Relaxed crystal structures

CsCuTe3 (C2/c), relaxed in r2SCAN+rVV10:
{"group": "C2/c", "cell": {"a": 7.137, "b": 12.602, "c": 8.023, "beta": 102.61}, "sites": [["Cs", "4e", 0, 0.1852, 0.25], ["Cu", "4e", 0, 0.4779, 0.25], ["Te", "4e", 0, 0.8058, 0.25], ["Te", "8f", 0.2167, 0.4402, 0.0496]]}

NaCuTe (F-43m), relaxed in r2SCAN+rVV10:
{"group": "F-43m", "cell": {"a": 6.337}, "sites": [["Na", "4a", 0, 0, 0], ["Cu", "4c", 0.25, 0.25, 0.25], ["Te", "4b", 0.5, 0.5, 0.5]]}

SrCu2Te2 (P-3m1), relaxed in r2SCAN+rVV10:
{"group": "P-3m1", "cell": {"a": 4.418, "c": 7.426}, "sites": [["Sr", "1a", 0, 0, 0], ["Te", "2d", "1/3", "2/3", 0.2747], ["Cu", "2d", "1/3", "2/3", 0.6379]]}

LiCuTe (P4/nmm), relaxed in r2SCAN+rVV10:
{"group": "P4/nmm", "origin": 2, "cell": {"a": 4.158, "c": 6.542}, "sites": [["Cu", "2a", 0.75, 0.25, 0], ["Te", "2c", 0.25, 0.25, 0.2545], ["Li", "2c", 0.25, 0.25, 0.6939]]}

LiCuTe (P4/nmm), relaxed in r2SCAN+rVV10:
{"group": "P4/nmm", "origin": 2, "cell": {"a": 4.4, "c": 6.282}, "sites": [["Cu", "2a", 0.75, 0.25, 0], ["Te", "2c", 0.25, 0.25, 0.2381], ["Li", "2b", 0.75, 0.25, 0.5]]}

NaCuTe (Pnma), relaxed in r2SCAN+rVV10:
{"group": "Pnma", "cell": {"a": 9.586, "b": 4.258, "c": 7.098}, "sites": [["Cu", "4c", 0.0647, 0.25, 0.0318], ["Te", "4c", 0.3684, 0.25, 0.7213], ["Na", "4c", 0.3742, 0.25, 0.1629]]}

NaCu3Te2 (R3m), relaxed in r2SCAN+rVV10:
{"group": "R3m", "cell": {"a": 4.331, "c": 23.42}, "sites": [["Te", "3a", 0, 0, 0], ["Te", "3a", 0, 0, 0.4923], ["Cu", "3a", 0, 0, 0.1093], ["Cu", "3a", 0, 0, 0.6766], ["Cu", "3a", 0, 0, 0.7874], ["Na", "3a", 0, 0, 0.25]]}
